Relaxed structures: F-43m ZnS(110) on I-42m Cu2HgGeS4(001)

3 cells of ZnS(110) on 2 of Cu2HgGeS4(001), with [001] along [100]; the film is strained by +2.2% and −3.6% in the plane and +0.0% along its normal. The learned potential PET-MAD placed the film on the substrate, for up to three pairs of terminations. DFT then relaxed up to 6 Å on each side of the interface, with the rest of the substrate held and the rest of the film rigid, and the same atoms of each slab alone.

The interface (20 Cu, 10 Ge, 10 Hg, 70 S and 30 Zn atoms), relaxed in r2SCAN+rVV10:
140
Lattice="5.4911 0 0 0 10.9823 0 0 0 57.6" pbc="T T F"
Cu 0.001 2.759 6.872
Cu 0.001 8.25 6.872
S 3.838 1.435 7.003
S 1.667 4.066 7.002
S 3.838 6.927 7.003
S 1.667 9.557 7.002
Hg 5.489 0 8.338
Hg 5.489 5.491 8.338
Ge 2.746 2.746 8.467
Ge 2.746 8.237 8.467
S 1.494 1.497 9.86
S 4.003 3.991 9.861
S 1.494 6.988 9.86
S 4.003 9.482 9.861
Cu 0.002 2.743 11.046
Cu 2.748 5.487 11.035
Cu 0.002 8.234 11.046
Cu 2.748 10.978 11.035
S 4.255 1.236 12.236
S 1.236 4.255 12.236
S 4.255 6.727 12.236
S 1.236 9.747 12.236
Ge 0 0 13.651
Hg 2.746 2.746 13.651
Ge 0 5.491 13.651
Hg 2.746 8.237 13.651
S 1.236 1.236 15.066
S 4.255 4.255 15.066
S 1.236 6.727 15.066
S 4.255 9.747 15.066
Cu 2.746 0 16.261
Cu 0 2.746 16.261
Cu 2.746 5.491 16.261
Cu 0 8.237 16.261
S 3.981 1.51 17.456
S 1.51 3.981 17.456
S 3.981 7.001 17.456
S 1.51 9.472 17.456
Hg 0 0 18.871
Ge 2.746 2.746 18.871
Hg 0 5.491 18.871
Ge 2.746 8.237 18.871
S 1.51 1.51 20.286
S 3.981 3.981 20.286
S 1.51 7.001 20.286
S 3.981 9.472 20.286
Cu 2.746 0 21.481
Cu 0 2.746 21.481
Cu 2.746 5.491 21.481
Cu 0 8.237 21.481
S 4.255 1.236 22.676
S 1.236 4.255 22.676
S 4.255 6.727 22.676
S 1.236 9.747 22.676
Ge 0 0 24.091
Hg 2.746 2.746 24.091
Ge 0 5.491 24.091
Hg 2.746 8.237 24.091
S 1.236 1.236 25.505
S 4.255 4.255 25.505
S 1.236 6.727 25.505
S 4.255 9.747 25.505
Cu 0.032 2.773 26.688
Cu 2.739 5.483 26.719
Cu 5.454 8.204 26.693
Cu 2.737 10.973 26.7
S 4.004 1.516 27.842
S 1.466 4.017 27.947
S 4.005 6.959 27.94
S 1.468 9.465 27.864
Ge 2.756 2.732 29.249
Hg 0.046 0.065 29.337
Ge 2.74 8.259 29.259
Hg 0.045 5.559 29.532
S 3.853 9.616 30.633
S 1.736 1.399 30.721
S 3.887 3.973 30.75
S 1.671 7.033 30.831
Cu 5.444 2.507 31.224
Cu 0.064 8.409 31.32
S 4.978 1.694 33.424
S 5.139 5.389 33.41
S 5.13 9 33.546
Zn 3.801 3.61 33.679
Zn 3.829 10.804 33.821
Zn 3.892 7.157 33.909
Zn 0.811 1.708 35.313
S 2.241 3.528 35.37
Zn 0.815 5.346 35.368
S 2.235 10.86 35.434
S 2.257 7.166 35.466
Zn 0.878 9.005 35.465
S 5.017 1.704 37.291
Zn 3.571 3.514 37.295
S 5.005 5.337 37.313
S 4.992 9.019 37.339
Zn 3.597 10.868 37.329
Zn 3.611 7.168 37.352
Zn 0.842 1.692 39.213
S 2.248 3.522 39.213
Zn 0.842 5.352 39.213
S 2.248 7.183 39.213
Zn 0.842 9.013 39.213
S 2.248 10.844 39.213
S 4.994 1.692 41.111
Zn 3.587 3.522 41.111
S 4.994 5.352 41.111
Zn 3.587 7.183 41.111
S 4.994 9.013 41.111
Zn 3.587 10.843 41.111
Zn 0.842 1.692 43.009
S 2.248 3.522 43.009
Zn 0.842 5.352 43.009
S 2.248 7.183 43.009
Zn 0.842 9.013 43.009
S 2.248 10.844 43.009
S 4.994 1.692 44.907
Zn 3.587 3.522 44.907
S 4.994 5.352 44.907
Zn 3.587 7.183 44.907
S 4.994 9.013 44.907
Zn 3.587 10.843 44.907
Zn 0.851 1.698 46.774
S 2.266 3.528 46.824
Zn 0.851 5.359 46.774
S 2.266 7.189 46.824
Zn 0.851 9.019 46.774
S 2.266 10.85 46.824
S 4.987 1.702 48.672
S 4.987 5.363 48.672
S 4.987 9.024 48.672
Zn 3.573 3.533 48.792
Zn 3.573 7.193 48.792
Zn 3.573 10.854 48.792
Zn 1.217 1.704 50.134
Zn 1.217 5.365 50.134
Zn 1.217 9.025 50.134
S 2.336 3.533 50.729
S 2.336 7.194 50.729
S 2.336 10.855 50.729

The strained slab of F-43m ZnS(110) alone (30 S and 30 Zn atoms), relaxed in r2SCAN+rVV10:
60
Lattice="5.4911 0 0 0 10.9823 0 0 0 30.72" pbc="T T F"
S 5.076 1.695 6.691
S 5.077 5.356 6.69
S 5.077 9.018 6.69
Zn 3.958 3.526 7.285
Zn 3.959 7.187 7.286
Zn 3.958 10.848 7.284
Zn 0.823 1.693 8.628
Zn 0.823 5.354 8.628
Zn 0.823 9.015 8.629
S 2.236 7.185 8.75
S 2.236 10.846 8.749
S 2.236 3.523 8.75
S 5.007 1.689 10.596
Zn 3.592 3.519 10.646
S 5.007 5.35 10.597
Zn 3.592 7.18 10.646
S 5.006 9.01 10.598
Zn 3.592 10.841 10.646
Zn 0.832 1.683 12.514
S 2.239 3.513 12.514
Zn 0.832 5.343 12.514
S 2.239 7.174 12.514
Zn 0.832 9.004 12.514
S 2.239 10.835 12.514
S 4.984 1.683 14.412
Zn 3.578 3.513 14.412
S 4.984 5.343 14.412
Zn 3.578 7.174 14.412
S 4.984 9.004 14.412
Zn 3.578 10.835 14.412
Zn 0.832 1.683 16.31
S 2.239 3.513 16.31
Zn 0.832 5.343 16.31
S 2.239 7.174 16.31
Zn 0.832 9.004 16.31
S 2.239 10.835 16.31
S 4.984 1.683 18.208
Zn 3.578 3.513 18.208
S 4.984 5.343 18.208
Zn 3.578 7.174 18.208
S 4.984 9.004 18.208
Zn 3.578 10.835 18.208
Zn 0.842 1.689 20.075
S 2.256 3.519 20.125
Zn 0.842 5.35 20.075
S 2.256 7.18 20.125
Zn 0.842 9.011 20.075
S 2.256 10.841 20.125
S 4.978 1.694 21.973
S 4.978 5.354 21.973
S 4.978 9.015 21.973
Zn 3.564 3.524 22.093
Zn 3.564 7.184 22.093
Zn 3.564 10.845 22.093
Zn 1.207 1.695 23.436
Zn 1.207 5.356 23.436
Zn 1.207 9.017 23.436
S 2.326 3.524 24.03
S 2.326 7.185 24.03
S 2.326 10.846 24.03
